Relaxed structures: Fm-3m ScN(100) on F-43m HfPdSn(100)

4 cells of ScN(100) on 2 of HfPdSn(100), with [01-1] along [001]; the film is strained by −1.1% and −1.1% in the plane and +0.7% along its normal. The learned potential PET-MAD placed the film on the substrate, for up to three pairs of terminations. DFT then relaxed up to 6 Å on each side of the interface, with the rest of the substrate held and the rest of the film rigid, and the same atoms of each slab alone.

The interface (14 Hf, 40 N, 14 Pd, 40 Sc and 14 Sn atoms), relaxed in r2SCAN+rVV10:
122
Lattice="4.4555 4.4555 0 -4.4555 4.4555 0 0 0 57.6" pbc="T T F"
Pd -2.224 4.452 6.846
Sn 2.229 2.405 7.99
Sn 2.229 6.503 7.992
Hf 0.012 4.457 8.217
Hf 4.443 4.459 8.215
Pd 0.001 2.229 9.733
Pd 0 6.684 9.734
Hf 2.229 2.232 11.28
Sn -4.453 4.456 11.299
Sn -0.002 4.456 11.3
Hf 2.229 6.68 11.281
Pd -2.228 4.455 12.856
Pd 2.228 4.455 12.856
Hf 0 0 14.431
Sn -2.228 2.228 14.431
Sn 2.228 2.228 14.431
Hf 0 4.455 14.431
Pd 0 2.228 16.007
Pd 0 6.683 16.007
Sn 0 0 17.582
Hf -2.228 2.228 17.582
Hf 2.228 2.228 17.582
Sn 0 4.455 17.582
Pd -2.228 4.455 19.157
Pd 2.228 4.455 19.157
Hf 0 0 20.732
Sn -2.228 2.228 20.732
Sn 2.228 2.228 20.732
Hf 0 4.455 20.732
Pd 0 2.228 22.308
Pd 0 6.683 22.308
Hf -2.226 2.226 23.889
Hf 2.225 2.226 23.889
Sn -0.001 4.454 23.866
Sn 4.455 4.455 23.864
Pd -2.226 4.453 25.428
Pd 2.224 4.453 25.428
Hf -0.001 0.032 26.957
Hf -0.001 4.415 26.972
Sn -2.096 6.68 27.126
Sn 2.091 6.68 27.125
Pd -0.003 2.184 28.507
N -0.008 2.116 30.631
Sc -2.222 6.574 30.568
Sc 2.205 6.573 30.566
N -2.237 4.347 30.664
N 2.219 4.347 30.664
Sc -0.009 4.386 30.689
N -0.008 6.57 30.664
Sc -0.008 8.764 30.677
Sc -2.237 4.345 32.844
N -0.009 4.344 32.833
Sc 2.22 4.345 32.843
N -2.242 6.574 32.849
N 2.224 6.573 32.849
N -0.008 8.802 32.83
Sc -0.009 2.116 32.851
Sc -0.008 6.574 32.862
N -0.009 2.116 35.094
N -2.237 4.345 35.107
Sc -0.009 4.345 35.112
N 2.219 4.345 35.107
Sc -2.238 6.572 35.093
N -0.009 6.572 35.101
Sc 2.22 6.572 35.093
Sc -0.009 8.8 35.112
Sc -0.009 2.116 37.354
Sc -2.236 4.344 37.354
N -0.009 4.344 37.354
Sc 2.219 4.344 37.354
N -2.236 6.572 37.354
Sc -0.009 6.572 37.354
N 2.219 6.572 37.354
N -0.009 8.8 37.354
N -0.009 2.116 39.622
N -2.236 4.344 39.622
Sc -0.009 4.344 39.622
N 2.219 4.344 39.622
Sc -2.236 6.572 39.622
N -0.009 6.572 39.622
Sc 2.219 6.572 39.622
Sc -0.009 8.8 39.622
Sc -0.009 2.116 41.89
Sc -2.236 4.344 41.89
N -0.009 4.344 41.89
Sc 2.219 4.344 41.89
N -2.236 6.572 41.89
Sc -0.009 6.572 41.89
N 2.219 6.572 41.89
N -0.009 8.8 41.89
N -0.009 2.116 44.158
N -2.236 4.344 44.158
Sc -0.009 4.344 44.158
N 2.219 4.344 44.158
Sc -2.236 6.572 44.158
N -0.009 6.572 44.158
Sc 2.219 6.572 44.158
Sc -0.009 8.8 44.158
Sc -0.009 2.116 46.426
Sc -2.236 4.344 46.426
N -0.009 4.344 46.426
Sc 2.219 4.344 46.426
N -2.236 6.572 46.426
Sc -0.009 6.572 46.426
N 2.219 6.572 46.426
N -0.009 8.8 46.426
N -0.009 2.116 48.669
N -2.237 4.344 48.669
Sc -0.006 4.344 48.653
N 2.219 4.344 48.669
Sc -2.234 6.572 48.653
N -0.009 6.572 48.669
Sc 2.221 6.572 48.653
Sc -0.006 8.8 48.653
Sc -0.008 2.114 50.84
Sc -2.236 4.342 50.84
Sc 2.22 4.342 50.84
Sc -0.008 6.57 50.84
N -0.008 4.344 50.866
N -2.236 6.572 50.866
N 2.22 6.571 50.866
N -0.008 8.799 50.866

The strained slab of Fm-3m ScN(100) alone (40 N and 40 Sc atoms), relaxed in r2SCAN+rVV10:
80
Lattice="4.4555 4.4555 0 -4.4555 4.4555 0 0 0 33.6" pbc="T T F"
N -0.011 2.103 6.674
N -2.239 4.33 6.674
Sc -0.011 4.329 6.678
N 2.217 4.33 6.674
Sc -2.239 6.557 6.678
N -0.011 6.558 6.674
Sc 2.216 6.557 6.678
Sc -0.011 8.785 6.678
Sc -0.011 2.102 8.875
Sc -2.239 4.33 8.875
N -0.011 4.33 8.868
Sc 2.216 4.33 8.875
N -2.239 6.558 8.868
Sc -0.011 6.557 8.875
N 2.217 6.558 8.868
N -0.011 8.786 8.868
N -0.011 2.102 11.13
N -2.239 4.33 11.13
Sc -0.011 4.33 11.13
N 2.217 4.33 11.13
Sc -2.239 6.557 11.13
N -0.011 6.558 11.13
Sc 2.216 6.557 11.13
Sc -0.011 8.785 11.13
Sc -0.011 2.102 13.378
Sc -2.239 4.33 13.378
N -0.011 4.33 13.378
Sc 2.216 4.33 13.378
N -2.239 6.558 13.378
Sc -0.011 6.558 13.378
N 2.216 6.558 13.378
N -0.011 8.785 13.378
N -0.011 2.102 15.646
N -2.239 4.33 15.646
Sc -0.011 4.33 15.646
N 2.216 4.33 15.646
Sc -2.239 6.558 15.646
N -0.011 6.558 15.646
Sc 2.216 6.558 15.646
Sc -0.011 8.785 15.646
Sc -0.011 2.102 17.914
Sc -2.239 4.33 17.914
N -0.011 4.33 17.914
Sc 2.216 4.33 17.914
N -2.239 6.558 17.914
Sc -0.011 6.558 17.914
N 2.216 6.558 17.914
N -0.011 8.785 17.914
N -0.011 2.102 20.182
N -2.239 4.33 20.182
Sc -0.011 4.33 20.182
N 2.216 4.33 20.182
Sc -2.239 6.558 20.182
N -0.011 6.558 20.182
Sc 2.216 6.558 20.182
Sc -0.011 8.785 20.182
Sc -0.011 2.102 22.45
Sc -2.239 4.33 22.45
N -0.011 4.33 22.45
Sc 2.216 4.33 22.45
N -2.239 6.558 22.45
Sc -0.011 6.558 22.45
N 2.216 6.558 22.45
N -0.011 8.785 22.45
N -0.012 2.102 24.694
N -2.24 4.33 24.694
Sc -0.009 4.33 24.677
N 2.216 4.33 24.694
Sc -2.237 6.558 24.677
N -0.012 6.558 24.694
Sc 2.219 6.558 24.677
Sc -0.009 8.785 24.677
Sc -0.011 2.1 26.864
Sc -2.239 4.328 26.864
N -0.01 4.33 26.89
Sc 2.217 4.328 26.864
N -2.238 6.557 26.89
Sc -0.011 6.556 26.864
N 2.217 6.557 26.89
N -0.01 8.785 26.89
